Relaxed point defects in HfO2 (Pnma)

Each is one defect in a periodic cell, named by the atoms that it adds and removes. Nearby atoms may have rearranged, and its site needn't be the most stable one. Unless it was free, the lattice is the bulk crystal's, which may come from another functional.

O in place of one Hf atom (Hf31O65, charge -3, atomic moments summing to 0.9 μB), loosely relaxed in r2SCAN:
96
Lattice="5.541 -6.6335 6.4679 -5.541 -6.6335 6.4679 5.541 -6.6335 -6.4679" pbc="T T T"
O 5.559 -7.596 -4.194
Hf 4.212 -5.799 -3.98
Hf 4.132 -9.151 -3.89
O 7.476 -9.169 -3.687
O 3.519 -7.458 -2.741
O 5.341 -9.187 -2.117
O 2.728 -9.04 -0.978
O 2.663 -5.796 -1.008
Hf 4.214 -10.654 -0.652
Hf 4.189 -7.43 -0.723
O 0.766 -10.63 -0.613
O 0.664 -1.01 -0.629
O 6.309 -10.773 -0.459
O 0.809 -7.469 -0.477
O 0.8 -4.128 -0.468
O 2.029 -12.47 0.299
O 4.673 -12.436 0.414
O 10.168 -12.434 0.476
O 4.892 -9.018 0.495
O 4.809 -5.798 0.484
Hf 1.385 -9.191 0.682
Hf 6.985 -9.099 0.671
Hf 1.391 -5.799 0.702
Hf 1.361 -2.392 0.677
Hf 6.834 -12.436 0.764
O 8.381 -14.134 1.035
O 8.41 -10.72 1.029
O 3.072 -14.378 1.123
O 3.093 -10.476 1.131
O 2.946 -7.421 1.07
O 2.935 -4.161 1.056
O 5.687 -14.004 2.141
O 5.684 -10.906 2.139
O 5.635 -7.428 2.237
O 0.021 -10.649 2.278
O 0.075 -7.438 2.256
O 0.052 -4.174 2.289
Hf 3.972 -12.436 2.42
Hf 4.094 -15.752 2.471
Hf -1.413 -9.097 2.545
Hf 4.106 -9.116 2.484
Hf 4.139 -5.803 2.524
Hf -1.393 -5.805 2.552
O 7.525 -15.76 2.747
O 7.587 -12.435 2.738
O 7.508 -9.114 2.737
O 1.99 -5.799 2.747
O 1.922 -12.436 2.832
O 1.946 -9.068 2.783
O 3.509 -14.086 3.687
O -2.025 -10.771 3.728
O 3.503 -10.791 3.692
O 3.564 -7.459 3.762
O -2.057 -7.426 3.772
O -2.079 -4.201 3.831
Hf 1.382 -14.092 3.869
Hf 6.919 -14.075 3.903
Hf 1.38 -10.777 3.872
Hf 6.911 -10.8 3.903
Hf 1.4 -7.429 3.979
Hf 1.409 -4.177 3.987
O 5.403 -15.618 4.178
O 5.403 -9.297 4.161
O -0.177 -12.439 4.273
O 5.39 -12.445 4.272
O -0.197 -9.044 4.334
O -0.117 -5.822 4.273
O 2.668 -15.755 5.428
O 2.657 -9.127 5.44
O 2.538 -5.791 5.406
O 2.756 -12.439 5.501
O -2.853 -9.151 5.463
O -2.974 -5.947 5.479
Hf 4.201 -14.084 5.72
Hf -1.361 -10.797 5.744
Hf 4.19 -10.791 5.727
Hf 4.209 -17.439 5.814
Hf -1.331 -7.564 5.778
Hf 4.155 -7.439 5.841
O 0.833 -14.052 5.923
O 0.821 -10.815 5.921
O 0.773 -7.465 6.007
O -0.676 -9.204 6.941
O 4.758 -15.727 6.956
O 4.808 -12.435 6.971
O 4.722 -9.163 6.987
Hf 1.415 -12.433 7.155
Hf 1.417 -9.139 7.153
O 2.909 -14.096 7.507
O 2.89 -10.798 7.515
O 0.103 -10.778 8.665
O 1.98 -12.439 9.211
O -1.982 -10.774 10.21
Hf 1.338 -14.108 10.406
Hf 1.318 -10.769 10.373
O -0.13 -12.398 10.718

O in place of one Hf atom (Hf31O65, charge -5, atomic moments summing to 0.9 μB), loosely relaxed in r2SCAN:
96
Lattice="5.541 -6.6335 6.4679 -5.541 -6.6335 6.4679 5.541 -6.6335 -6.4679" pbc="T T T"
O 5.5 -7.575 -4.077
Hf 4.112 -9.149 -3.938
Hf 4.262 -5.82 -3.862
O 7.505 -9.152 -3.701
O 3.481 -7.547 -2.561
O 5.415 -9.277 -2.18
O 2.509 -9.572 -0.979
O 2.738 -5.719 -0.93
Hf 4.247 -10.752 -0.793
Hf 4.227 -7.284 -0.609
O 0.7 -0.96 -0.558
O 6.363 -10.773 -0.453
O 0.931 -7.464 -0.495
O 0.864 -4.125 -0.463
O 4.708 -12.445 0.422
O 4.798 -9.013 0.35
O 10.024 -12.431 0.556
Hf 1.338 -10.03 0.695
Hf 1.414 -5.863 0.704
Hf 1.376 -2.436 0.675
Hf 6.806 -12.444 0.782
O 1.689 -12.097 0.823
Hf 6.88 -9.088 0.8
O 3.041 -14.299 1.111
O 8.426 -14.27 1.052
O 8.379 -10.572 1.101
O 3.108 -7.258 1.139
O 2.967 -4.114 1.081
O 3.314 -10.523 1.197
O 5.841 -14.137 2.036
Hf 3.353 -12.426 2.062
O 5.857 -10.673 2.063
O 5.705 -7.635 2.198
O 0.142 -4.195 2.194
O -0.012 -10.705 2.332
O 0.08 -7.34 2.287
Hf 4.128 -15.688 2.49
Hf -1.418 -9.075 2.499
Hf 4.147 -9.13 2.475
Hf -1.352 -5.807 2.487
Hf 4.153 -5.806 2.533
O 7.65 -12.452 2.708
O 1.924 -9.122 2.699
O 7.55 -15.795 2.826
O 2.022 -5.799 2.775
O 1.612 -12.434 3.079
O 3.453 -13.964 3.608
O 3.473 -10.876 3.63
O -2.034 -10.739 3.746
O -1.975 -7.418 3.737
O -1.958 -4.192 3.661
O 3.534 -7.499 3.768
Hf 6.883 -14.055 3.905
Hf 6.927 -10.796 3.882
Hf 1.407 -7.453 3.926
Hf 1.396 -4.185 3.946
Hf 1.39 -14.207 3.99
Hf 1.394 -10.678 4.041
O 5.297 -15.378 4.217
O 5.349 -9.35 4.238
O 5.543 -12.396 4.285
O -0.156 -9.067 4.308
O -0.1 -5.747 4.287
O -0.33 -12.38 4.496
O -2.861 -5.79 5.325
O 2.63 -15.672 5.414
O 2.644 -9.192 5.41
O 2.552 -5.792 5.445
O 2.786 -12.415 5.51
O -2.845 -9.065 5.464
O 5.913 -17.424 5.61
Hf 4.31 -14.099 5.681
Hf 4.253 -10.8 5.654
Hf -1.351 -7.492 5.738
Hf -1.359 -10.765 5.765
Hf 4.198 -7.446 5.844
Hf 3.96 -17.412 5.856
O 0.829 -14.039 5.979
O 0.828 -10.76 6.016
O 0.789 -7.457 5.963
O 4.844 -12.446 6.912
O -0.716 -9.147 6.927
O 4.829 -15.757 6.973
O 4.774 -9.166 6.964
Hf 1.518 -12.416 7.14
O -0.61 -12.347 7.063
Hf 1.378 -9.103 7.245
O 2.976 -14.105 7.512
O 2.946 -10.789 7.517
O 0.118 -10.649 8.781
O 1.998 -12.465 9.162
O 2.029 -15.683 9.301
O -1.971 -10.765 10.238
Hf 1.459 -10.86 10.421
Hf 1.419 -14.079 10.472
O -0.089 -12.624 10.592

Hf in place of one O atom (Hf33O63, charge +2), loosely relaxed in r2SCAN:
96
Lattice="5.541 -6.6335 6.4679 -5.541 -6.6335 6.4679 5.541 -6.6335 -6.4679" pbc="T T T"
O 5.613 -7.384 -4.299
Hf 4.05 -9.138 -3.981
Hf 4.113 -5.805 -3.955
O 7.538 -9.219 -3.785
O 3.53 -7.484 -2.768
O 5.417 -9.21 -2.259
O 2.632 -5.804 -1.074
O 2.68 -9.11 -1.035
Hf 4.196 -10.779 -0.689
Hf 4.161 -7.416 -0.749
O 0.855 -10.812 -0.486
O 6.309 -10.791 -0.479
O 0.782 -7.417 -0.479
O 0.781 -4.192 -0.48
O 4.832 -9.028 0.442
O 4.802 -12.439 0.514
O 10.312 -12.439 0.469
O 4.693 -5.805 0.491
Hf 1.452 -9.101 0.648
Hf 1.452 -2.508 0.649
Hf 1.373 -12.438 0.743
Hf 6.935 -12.438 0.674
Hf 6.97 -9.128 0.679
Hf 1.416 -5.805 0.741
O 8.444 -14.081 1.042
O 8.445 -10.797 1.042
O 2.896 -7.423 0.986
O 2.897 -4.186 0.986
O 2.961 -14.154 1.099
O 2.961 -10.724 1.099
O 0.112 -7.277 2.08
O 0.111 -4.333 2.079
O 5.59 -14.153 2.236
O 0.073 -10.86 2.169
O 5.59 -10.724 2.236
O 5.675 -7.438 2.227
Hf 4.171 -15.756 2.513
Hf 4.175 -12.439 2.526
Hf -1.49 -9.106 2.487
Hf 4.172 -9.12 2.513
Hf -1.377 -5.805 2.504
Hf 4.118 -5.805 2.577
O 7.522 -12.439 2.701
O 1.997 -9.025 2.682
O 7.475 -15.733 2.78
O 1.98 -12.439 2.84
O 7.476 -9.145 2.781
O 2.031 -5.805 2.762
O -2.009 -10.761 3.699
O -1.991 -7.454 3.737
O 3.564 -7.461 3.698
O -1.991 -4.157 3.737
Hf 1.239 -14.298 3.775
Hf 1.24 -10.58 3.775
Hf 6.926 -14.056 3.924
O 3.462 -14.037 3.879
O 3.463 -10.841 3.878
Hf 6.928 -10.822 3.924
Hf 1.418 -7.407 3.956
Hf 1.418 -4.203 3.957
O 5.497 -12.439 4.141
O -0.124 -9.035 4.209
O 5.38 -15.766 4.322
O -0.237 -12.44 4.336
O 5.38 -9.111 4.322
O -0.098 -5.805 4.262
Hf 2.486 -12.438 5.08
O 2.684 -15.925 5.445
O -2.861 -9.135 5.433
O 2.684 -8.953 5.443
O 2.637 -5.805 5.396
O -2.813 -5.806 5.525
Hf 4.203 -17.47 5.739
Hf -1.379 -10.828 5.718
Hf 4.203 -7.407 5.739
Hf 4.277 -14.374 5.814
Hf 4.276 -10.505 5.814
Hf -1.344 -7.466 5.779
O 1.016 -13.975 5.944
O 1.017 -10.903 5.943
O 0.769 -7.453 5.989
O -4.685 -7.432 5.982
O 4.216 -12.439 6.55
O -0.708 -9.217 6.91
O 4.879 -15.89 7.008
O 4.878 -8.986 7.007
Hf 1.43 -9.115 7.146
Hf 1.114 -12.438 7.472
O 3.001 -14.347 7.585
O 3.002 -10.53 7.585
O 0.132 -10.807 8.696
O 2.029 -12.439 9.284
O -1.976 -10.783 10.166
Hf 1.432 -14.113 10.438
Hf 1.431 -10.765 10.438
O -0.142 -12.44 10.775

Hf in place of one O atom (Hf33O63, charge +4), loosely relaxed in r2SCAN:
96
Lattice="5.541 -6.6335 6.4679 -5.541 -6.6335 6.4679 5.541 -6.6335 -6.4679" pbc="T T T"
O 5.572 -7.387 -4.293
Hf 4.045 -5.804 -4.025
Hf 4.141 -9.079 -3.907
O 7.555 -9.052 -3.68
O 3.455 -7.464 -2.782
O 3.454 -4.145 -2.782
O 5.412 -9.065 -2.217
O 2.714 -9.227 -1.068
O 2.649 -5.805 -1.017
Hf 4.135 -7.436 -0.762
Hf 4.22 -10.777 -0.696
O 0.812 -10.77 -0.482
O 6.343 -10.755 -0.538
O 0.945 -7.533 -0.521
O 0.946 -4.076 -0.522
O 4.93 -9.015 0.41
O 4.814 -12.438 0.514
O 10.307 -12.439 0.461
Hf 1.337 -12.438 0.649
Hf 6.942 -12.438 0.569
Hf 7.034 -9.071 0.571
Hf 1.355 -5.804 0.642
O 4.538 -5.804 0.556
Hf 1.487 -9.168 0.723
Hf 1.486 -2.441 0.724
O 8.421 -14.038 1.016
O 8.422 -10.839 1.017
O 2.933 -7.618 1.033
O 2.933 -3.991 1.032
O 3.02 -14.226 1.081
O 3.02 -10.649 1.081
O 0.132 -7.405 2.114
O 0.131 -4.203 2.115
O 0.031 -10.856 2.175
O 5.412 -14.141 2.332
O 5.412 -10.735 2.331
O 5.616 -7.412 2.3
Hf 4.14 -9.044 2.379
Hf -1.387 -5.804 2.476
O 7.506 -15.792 2.643
O 1.991 -12.438 2.595
Hf 4.148 -12.438 2.591
O 7.436 -12.438 2.627
Hf -1.401 -9.164 2.561
O 7.505 -9.084 2.643
O 1.974 -5.804 2.673
Hf 4.027 -5.805 2.683
O 2.014 -9.19 2.787
O -1.952 -7.462 3.675
O 3.495 -7.49 3.701
O -1.953 -4.147 3.675
Hf 6.906 -14.07 3.821
Hf 1.224 -14.043 3.825
Hf 1.224 -10.834 3.825
Hf 6.905 -10.806 3.82
Hf 1.38 -7.466 3.877
Hf 1.38 -4.142 3.878
Hf 7.015 -17.373 4.013
O 3.28 -13.733 4.24
O 5.55 -12.438 4.214
O 3.28 -11.143 4.24
O -0.129 -9.177 4.249
O -0.11 -5.804 4.235
O 5.349 -15.721 4.291
O -0.327 -12.439 4.256
O 5.348 -9.156 4.291
O -2.827 -9.015 5.4
O 2.657 -5.804 5.354
O 2.783 -15.856 5.489
O 2.784 -9.021 5.489
O -2.84 -5.805 5.498
Hf 4.168 -17.487 5.733
Hf 4.503 -14.438 5.728
Hf -1.406 -10.807 5.706
Hf 4.504 -10.438 5.727
Hf 4.168 -7.391 5.733
Hf 2.622 -12.438 5.848
Hf -1.321 -7.465 5.771
O 0.925 -13.847 5.939
O 0.925 -11.029 5.939
O 0.802 -7.488 5.929
O -4.729 -7.473 5.985
O 4.72 -12.438 6.639
O -0.611 -9.227 6.878
O 4.826 -15.86 7.047
Hf 1.494 -9.172 7.039
O 4.826 -9.017 7.047
O 2.906 -13.924 7.361
O 2.905 -10.954 7.362
Hf 0.895 -12.437 7.682
O 0.075 -10.829 8.767
Hf -1.402 -9.199 8.848
O 1.997 -12.438 9.394
O -2.046 -10.753 10.169
Hf 1.475 -14.137 10.48
O -0.222 -12.438 10.845

Hf in place of one O atom (Hf33O63, charge +6), loosely relaxed in r2SCAN:
96
Lattice="5.541 -6.6335 6.4679 -5.541 -6.6335 6.4679 5.541 -6.6335 -6.4679" pbc="T T T"
O 5.829 -7.45 -4.218
Hf 4.115 -5.805 -3.97
Hf 4.185 -9.053 -3.875
O 7.574 -9.197 -3.727
O 3.83 -7.33 -2.602
O 5.449 -9.281 -2.155
O 2.636 -8.986 -0.991
O 2.61 -5.806 -0.939
Hf 4.206 -10.818 -0.76
Hf 1.117 -12.438 -0.515
Hf 4.085 -7.51 -0.464
O 6.339 -10.794 -0.426
O 6.204 -7.555 -0.385
O 0.79 -7.458 -0.298
O 0.79 -4.152 -0.298
O 4.65 -12.438 0.509
O 4.558 -9.315 0.592
O 2.349 -13.779 0.666
Hf 6.953 -12.438 0.734
O 2.348 -11.099 0.667
Hf 1.333 -9.191 0.702
Hf 1.331 -2.42 0.704
Hf 6.83 -9.21 0.861
Hf 1.35 -5.805 0.876
O 8.484 -14.003 1.117
O 8.484 -10.874 1.117
O 2.95 -7.33 1.192
O 2.95 -4.282 1.193
Hf 1.773 -12.438 2.149
O 5.809 -14.059 2.189
O 5.81 -10.818 2.188
O 5.687 -7.798 2.197
O 0.287 -10.793 2.251
O 0.168 -7.397 2.266
O 0.168 -4.214 2.266
Hf 4.108 -5.804 2.529
Hf -1.359 -9.189 2.593
Hf -1.311 -5.805 2.648
Hf 4.11 -15.704 2.659
Hf 4.68 -12.438 2.664
Hf 4.11 -9.174 2.657
O 2.032 -9.046 2.742
O 7.616 -15.561 2.868
O 7.579 -12.439 2.893
O 7.615 -9.317 2.87
O 2.038 -5.806 2.873
O 3.116 -13.713 3.146
O 3.117 -11.163 3.149
O -1.95 -7.553 3.655
O -1.95 -4.057 3.654
O 3.666 -7.45 3.782
O -1.711 -10.913 3.866
O 0.751 -12.44 3.979
Hf 1.432 -7.407 3.972
Hf 1.434 -4.202 3.971
Hf 1.336 -14.429 4.19
Hf 7.042 -14.046 4.168
Hf 7.043 -10.833 4.169
Hf 1.334 -10.452 4.188
O 5.078 -15.132 4.326
O 5.077 -9.746 4.326
O -0.092 -8.964 4.313
O -0.125 -5.804 4.377
O 5.501 -12.439 4.464
O -2.752 -5.804 4.946
O 2.609 -15.722 5.378
O 2.607 -9.153 5.377
O 6.123 -17.151 5.487
O 2.838 -12.442 5.535
O -2.905 -9.259 5.479
O 6.123 -7.727 5.486
O 2.655 -5.805 5.457
Hf -1.336 -7.424 5.708
Hf 4.041 -17.338 5.807
Hf 4.041 -7.538 5.808
Hf 4.226 -14.091 5.947
Hf 4.227 -10.79 5.947
Hf -1.457 -10.735 6.004
O 0.797 -7.45 6.042
O 0.663 -10.689 6.082
O 4.857 -19.071 6.878
O 4.778 -15.812 7.048
O -0.657 -12.439 7.047
Hf 1.469 -12.439 7.028
O 4.776 -9.065 7.047
O 4.728 -12.44 7.112
O -0.984 -8.929 7.06
Hf 1.289 -9.034 7.327
O 2.806 -14.299 7.532
O 2.805 -10.58 7.529
O 0.147 -10.444 8.665
O 2.052 -12.438 8.978
Hf 1.526 -14.141 10.09
Hf 1.525 -10.736 10.092
O -1.875 -10.795 10.251
O 0.166 -12.439 10.518

Hf in place of one O atom (Hf33O63, charge +3, atomic moments summing to 0.9 μB), loosely relaxed in r2SCAN:
96
Lattice="5.541 -6.6335 6.4679 -5.541 -6.6335 6.4679 5.541 -6.6335 -6.4679" pbc="T T T"
O 5.569 -7.359 -4.29
Hf 4.043 -5.804 -4.029
Hf 4.142 -9.075 -3.917
O 7.554 -9.047 -3.686
O 3.45 -7.462 -2.785
O 3.449 -4.147 -2.784
O 5.405 -9.057 -2.215
O 2.703 -9.217 -1.076
O 2.628 -5.805 -1.026
Hf 4.146 -7.435 -0.778
Hf 4.221 -10.776 -0.699
O 0.825 -10.78 -0.491
O 6.34 -10.757 -0.538
O 0.919 -7.53 -0.51
O 0.92 -4.079 -0.51
O 10.306 -12.438 0.445
O 4.922 -9.018 0.408
O 4.819 -12.438 0.518
O 4.542 -5.804 0.536
Hf 1.34 -12.438 0.645
Hf 6.945 -12.438 0.572
Hf 7.03 -9.071 0.584
Hf 1.343 -5.805 0.641
Hf 1.485 -9.165 0.72
Hf 1.485 -2.443 0.72
O 8.424 -14.033 1.015
O 8.424 -10.844 1.016
O 2.931 -7.613 1.023
O 2.931 -3.994 1.023
O 3.023 -14.238 1.069
O 3.023 -10.637 1.068
O 0.13 -7.413 2.116
O 0.13 -4.196 2.117
O 0.028 -10.884 2.178
O 5.42 -14.145 2.335
O 5.42 -10.732 2.334
O 5.62 -7.442 2.291
Hf 4.138 -9.054 2.389
Hf -1.393 -5.804 2.469
O 2.019 -12.438 2.561
Hf 4.156 -12.438 2.603
O 7.431 -12.438 2.63
Hf -1.399 -9.167 2.551
O 7.504 -15.776 2.656
O 7.504 -9.1 2.656
O 1.969 -5.804 2.667
Hf 4.03 -5.805 2.663
O 2.014 -9.195 2.782
O -1.954 -7.465 3.676
O 3.492 -7.483 3.691
O -1.954 -4.144 3.677
Hf 6.899 -14.065 3.843
Hf 1.23 -14.008 3.821
Hf 1.23 -10.868 3.821
Hf 6.898 -10.81 3.843
Hf 1.379 -7.478 3.875
Hf 1.38 -4.131 3.876
Hf 7.012 -17.359 4.008
O 3.31 -13.754 4.218
O 5.556 -12.438 4.222
O 3.31 -11.122 4.218
O -0.108 -5.805 4.227
O 5.347 -15.736 4.302
O -0.354 -12.438 4.282
O -0.136 -9.186 4.252
O 5.347 -9.141 4.301
O -2.839 -9.025 5.391
O 2.655 -5.804 5.352
O 2.777 -15.871 5.488
O 2.778 -9.007 5.489
O -2.821 -5.805 5.505
Hf 4.174 -17.487 5.721
Hf -1.395 -10.808 5.69
Hf 4.174 -7.39 5.721
Hf 4.463 -14.438 5.758
Hf 2.594 -12.438 5.836
Hf 4.464 -10.439 5.759
Hf -1.32 -7.467 5.768
O 0.799 -7.485 5.929
O 0.942 -13.861 5.958
O 0.942 -11.014 5.958
O -4.717 -7.462 5.976
O 4.694 -12.438 6.666
O -0.619 -9.224 6.876
O 4.844 -15.894 7.045
O 4.844 -8.982 7.045
Hf 1.489 -9.171 7.051
O 2.944 -14.008 7.391
O 2.944 -10.868 7.393
Hf 0.897 -12.438 7.707
O 0.079 -10.8 8.758
Hf -1.403 -9.188 8.857
O 2.002 -12.438 9.401
O -2.048 -10.76 10.159
Hf 1.472 -14.151 10.476
O -0.216 -12.438 10.822

Hf in place of one O atom (Hf33O63, charge +5, atomic moments summing to 0.9 μB), loosely relaxed in r2SCAN:
96
Lattice="5.541 -6.6335 6.4679 -5.541 -6.6335 6.4679 5.541 -6.6335 -6.4679" pbc="T T T"
O 5.82 -7.464 -4.254
Hf 4.144 -5.805 -3.994
Hf 4.174 -9.072 -3.884
O 7.566 -9.2 -3.725
O 3.831 -7.334 -2.623
O 5.445 -9.275 -2.166
O 2.641 -8.976 -1.003
O 2.623 -5.805 -0.947
Hf 4.192 -10.814 -0.746
Hf 4.087 -7.503 -0.471
Hf 1.141 -12.438 -0.354
O 6.329 -10.777 -0.425
O 6.205 -7.538 -0.397
O 0.794 -7.456 -0.313
O 0.793 -4.154 -0.312
O 10.268 -12.439 0.334
O 4.69 -12.438 0.511
O 4.591 -9.283 0.585
O 2.482 -13.848 0.694
Hf 6.949 -12.439 0.713
O 2.482 -11.028 0.696
Hf 1.338 -9.189 0.705
Hf 1.337 -2.421 0.706
Hf 6.835 -9.193 0.864
Hf 1.347 -5.805 0.866
O 8.46 -14.041 1.095
O 8.461 -10.837 1.096
O 2.943 -7.346 1.182
O 2.943 -4.266 1.183
O 5.811 -14.067 2.194
Hf 1.81 -12.439 2.177
O 0.278 -10.781 2.214
O 5.81 -10.809 2.193
O 5.691 -7.778 2.214
O 0.155 -7.391 2.265
O 0.156 -4.217 2.265
Hf 4.116 -5.805 2.543
Hf 4.109 -15.705 2.648
Hf -1.368 -9.171 2.583
Hf 4.108 -9.172 2.648
Hf -1.322 -5.805 2.634
Hf 4.688 -12.438 2.659
O 2.024 -9.043 2.743
O 7.609 -15.594 2.876
O 7.594 -12.439 2.872
O 7.608 -9.283 2.878
O 2.032 -5.806 2.858
O 3.164 -13.743 3.196
O 3.163 -11.133 3.199
O -1.964 -7.54 3.664
O -1.964 -4.07 3.663
O -1.71 -10.91 3.846
O 3.647 -7.459 3.778
O 0.714 -12.439 3.955
Hf 1.421 -7.401 3.98
Hf 1.422 -4.21 3.98
Hf 7.053 -14.051 4.149
Hf 1.327 -14.425 4.175
Hf 7.053 -10.827 4.15
Hf 1.325 -10.453 4.174
O 5.108 -15.181 4.328
O 5.107 -9.697 4.328
O -0.097 -8.969 4.302
O -0.136 -5.805 4.372
O 5.51 -12.439 4.455
O -2.777 -5.804 4.981
O 2.603 -15.705 5.371
O 2.6 -9.171 5.371
O 2.583 -5.805 5.412
O 2.824 -12.442 5.531
O -2.901 -9.27 5.467
O 6.141 -17.17 5.561
O 6.141 -7.708 5.561
Hf -1.35 -7.429 5.723
Hf 4.046 -17.34 5.795
Hf 4.046 -7.537 5.794
Hf 4.223 -14.086 5.916
Hf 4.222 -10.793 5.914
Hf -1.455 -10.741 5.997
O 0.787 -7.467 6.043
O 0.663 -10.706 6.07
O 4.767 -15.792 7.036
Hf 1.475 -12.438 7.044
O 4.766 -9.087 7.035
O -0.662 -12.439 7.055
O 4.731 -12.439 7.094
O -0.95 -8.961 7.053
Hf 1.293 -9.051 7.331
O 2.812 -14.274 7.519
O 2.81 -10.606 7.516
O 0.15 -10.465 8.681
O 2.039 -12.438 9
Hf 1.499 -14.104 10.153
O -1.893 -10.785 10.246
Hf 1.499 -10.773 10.154
O 0.101 -12.439 10.529
